Relaxed structures from a DFT study of interstitial Li at the intrinsic stacking fault on (111) in SiC (F-43m)

They can include metastable forms, forms that only their symmetry keeps from distorting, and reference structures, such as a clean host or a free molecule. Many lattices were held, and may come from another functional. Learned potentials proposed many of the starting structures, and made any amorphous part.

A periodic cell with the fault and a point defect at one site (132 C, 1 Li and 132 Si atoms, charge +1), relaxed in r2SCAN:
265
Lattice="9.2362 -5.3325 0 0 10.6651 0 0 0 27.6685" pbc="T T T"
Si 4.621 -2.664 -0.002
Si 7.7 -2.664 -0.002
Si 0.002 0.002 -0.003
Si 6.161 0.002 -0.003
Si 7.7 2.668 -0.002
Si 0.003 5.335 -0.002
Si 3.082 5.335 -0.003
Si 6.16 5.335 -0.002
Si 1.542 8.001 -0.002
C 4.621 -2.664 1.88
C 7.7 -2.664 1.88
C 0.003 0.002 1.879
C 3.081 0.002 1.879
C 6.16 0.002 1.879
C 1.542 2.668 1.879
C 4.621 2.668 1.879
C 7.699 2.668 1.88
C 0.003 5.335 1.88
C 3.082 5.335 1.88
C 6.16 5.335 1.88
C 1.542 8.001 1.88
Si 6.16 -3.553 2.508
Si 1.542 -0.887 2.508
Si 4.621 -0.886 2.508
Si 7.7 -0.887 2.508
Si 0.003 1.78 2.508
Si 3.082 1.78 2.507
Si 6.16 1.78 2.508
Si 1.542 4.446 2.508
Si 4.621 4.446 2.508
Si 7.7 4.446 2.508
Si 0.003 7.112 2.508
Si 3.082 7.112 2.508
C 6.161 -3.553 4.392
C 1.542 -0.886 4.392
C 4.621 -0.886 4.392
C 7.7 -0.887 4.392
C 0.003 1.78 4.392
C 3.082 1.78 4.392
C 6.161 1.78 4.392
C 1.543 4.446 4.392
C 4.621 4.446 4.392
C 7.7 4.446 4.392
C 0.003 7.112 4.392
C 3.082 7.113 4.392
Si 7.7 -4.442 5.018
Si 3.082 -1.775 5.018
Si 6.161 -1.775 5.018
Si 1.543 0.891 5.018
Si 4.621 0.891 5.018
Si 7.7 0.891 5.017
Si 0.003 3.557 5.018
Si 3.082 3.557 5.018
Si 6.161 3.557 5.018
Si 1.543 6.224 5.018
Si 4.621 6.224 5.018
Si 0.003 8.89 5.018
C 7.7 -4.442 6.904
C 3.082 -1.775 6.904
C 6.161 -1.775 6.904
C 1.542 0.891 6.904
C 4.621 0.891 6.904
C 7.7 0.891 6.904
C 0.003 3.557 6.904
C 3.082 3.557 6.904
C 6.16 3.557 6.904
C 1.543 6.224 6.904
C 4.621 6.224 6.904
C 0.003 8.89 6.904
Si 4.621 -2.664 7.527
Si 7.7 -2.664 7.527
Si 0.003 0.002 7.527
Si 3.082 0.002 7.528
Si 6.161 0.002 7.527
Si 1.543 2.668 7.528
Si 4.621 2.668 7.528
Si 7.7 2.668 7.527
Si 0.003 5.335 7.527
Si 3.082 5.335 7.527
Si 6.16 5.335 7.527
Si 1.542 8.001 7.527
C 4.621 -2.664 9.416
C 7.7 -2.665 9.416
C 0.003 0.002 9.417
C 3.082 0.002 9.417
C 6.16 0.002 9.416
C 1.542 2.668 9.417
C 4.621 2.668 9.417
C 7.7 2.668 9.416
C 0.003 5.334 9.416
C 3.082 5.334 9.417
C 6.16 5.334 9.416
C 1.542 8.001 9.416
Si 6.16 -3.553 10.037
Si 1.542 -0.887 10.037
Si 4.621 -0.887 10.037
Si 7.7 -0.887 10.037
Si 0.003 1.779 10.038
Si 3.082 1.779 10.038
Si 6.16 1.779 10.037
Si 1.543 4.446 10.037
Si 4.621 4.446 10.037
Si 7.7 4.446 10.037
Si 0.003 7.112 10.037
Si 3.082 7.112 10.037
C 6.161 -3.553 11.927
C 1.542 -0.887 11.929
C 4.622 -0.887 11.929
C 7.7 -0.887 11.927
C 0.003 1.779 11.929
C 3.082 1.779 11.931
C 6.161 1.779 11.929
C 1.543 4.446 11.929
C 4.621 4.446 11.929
C 7.7 4.446 11.927
C 0.003 7.112 11.927
C 3.082 7.112 11.927
Si 7.699 -4.443 12.551
Si 3.082 -1.777 12.551
Si 6.162 -1.776 12.551
Si 1.542 0.89 12.552
Si 4.622 0.89 12.552
Si 7.701 0.89 12.551
Si 0.002 3.557 12.551
Si 3.082 3.558 12.553
Si 6.161 3.557 12.551
Si 1.542 6.225 12.551
Si 4.621 6.225 12.551
Si 0.002 8.889 12.551
C 7.698 -4.443 14.448
C 3.081 -1.778 14.448
C 6.162 -1.777 14.448
C 7.702 0.889 14.448
C 0.001 3.558 14.448
C 6.162 3.558 14.448
C 1.542 6.226 14.448
C 4.621 6.226 14.448
C 0.001 8.888 14.448
C 1.541 0.89 14.453
C 4.622 0.89 14.453
C 3.082 3.559 14.453
Si 6.16 -3.553 15.074
Si 9.232 -3.551 15.065
Si 4.623 -0.894 15.065
Si 7.699 -0.887 15.074
Si 3.082 1.779 15.065
Si 6.167 1.781 15.065
Si 7.7 4.446 15.074
Si 1.537 4.451 15.065
Si 4.626 4.451 15.065
Si 0.003 7.112 15.074
Si 3.081 7.111 15.074
Si 1.54 9.771 15.065
C 6.16 -3.553 16.972
C 9.221 -3.55 16.963
C 4.626 -0.904 16.964
C 7.7 -0.887 16.973
C 3.081 1.779 16.968
C 6.177 1.783 16.964
C 7.699 4.445 16.973
C 1.53 4.459 16.964
C 4.633 4.459 16.964
C 0.002 7.112 16.972
C 3.081 7.112 16.973
C 1.536 9.761 16.963
Si 1.483 0.856 17.548
Si 4.68 0.856 17.548
Si 3.081 3.625 17.548
Si 6.167 -1.784 17.599
Si 9.235 -1.774 17.597
Si 7.71 0.888 17.599
Si 9.232 3.549 17.599
Si 6.164 3.559 17.598
Si 1.539 6.233 17.599
Si 4.624 6.233 17.599
Si 7.689 6.221 17.599
Si 3.081 8.885 17.597
Li 3.08 1.779 18.863
C 7.702 -4.438 19.487
C 6.155 -1.775 19.487
C 9.22 -1.766 19.488
C 1.537 0.888 19.489
C 4.625 0.888 19.489
C 7.696 0.895 19.487
C 3.081 3.562 19.489
C 6.178 3.567 19.488
C 1.539 6.218 19.487
C 4.623 6.218 19.487
C 0.008 8.89 19.487
C 3.081 8.869 19.488
Si 7.688 -2.664 20.124
Si 6.168 -0.003 20.125
Si 9.233 0.01 20.124
Si 7.71 2.669 20.124
Si 3.081 5.343 20.125
Si 6.166 5.343 20.124
Si 9.231 5.33 20.125
Si 1.537 7.991 20.124
Si 4.625 7.991 20.124
Si 3.081 -0.068 20.17
Si 1.481 2.703 20.17
Si 4.681 2.703 20.17
C 4.621 -2.666 22.006
C 7.698 -2.664 22.006
C 0.004 0.002 22.006
C 3.081 -0.005 22.025
C 6.159 0.002 22.006
C 1.536 2.672 22.024
C 4.627 2.672 22.025
C 7.701 2.668 22.006
C 0.001 5.335 22.006
C 3.081 5.333 22.006
C 6.161 5.335 22.006
C 1.541 7.999 22.006
Si 6.16 -3.553 22.642
Si 9.23 -3.556 22.649
Si 4.627 -0.893 22.649
Si 7.699 -0.887 22.641
Si 3.081 1.779 22.646
Si 6.169 1.777 22.649
Si 7.699 4.445 22.641
Si 1.54 4.454 22.649
Si 4.623 4.455 22.649
Si 0.002 7.112 22.642
Si 3.081 7.112 22.641
Si 1.535 9.772 22.649
C 6.16 -3.553 24.522
C 1.54 -0.888 24.525
C 4.622 -0.888 24.525
C 7.699 -0.887 24.521
C 0.001 1.779 24.525
C 3.081 1.779 24.521
C 6.162 1.778 24.525
C 1.542 4.447 24.525
C 4.621 4.447 24.525
C 7.699 4.446 24.521
C 0.002 7.112 24.522
C 3.081 7.112 24.521
Si 7.698 -4.443 25.156
Si 3.081 -1.777 25.155
Si 6.161 -1.777 25.156
Si 1.541 0.89 25.156
Si 4.622 0.89 25.156
Si 7.701 0.89 25.156
Si 0.002 3.557 25.155
Si 3.081 3.558 25.156
Si 6.161 3.557 25.155
Si 1.542 6.225 25.156
Si 4.621 6.225 25.156
Si 0.001 8.888 25.156
C 7.699 -4.442 27.036
C 3.081 -1.775 27.035
C 6.161 -1.776 27.036
C 1.542 0.891 27.035
C 4.621 0.891 27.035
C 7.7 0.891 27.036
C 0.003 3.557 27.035
C 3.081 3.557 27.035
C 6.16 3.557 27.035
C 1.542 6.224 27.036
C 4.621 6.224 27.036
C 0.002 8.89 27.036
Si 3.081 0.002 27.666
Si 1.542 2.668 27.666
Si 4.621 2.668 27.665
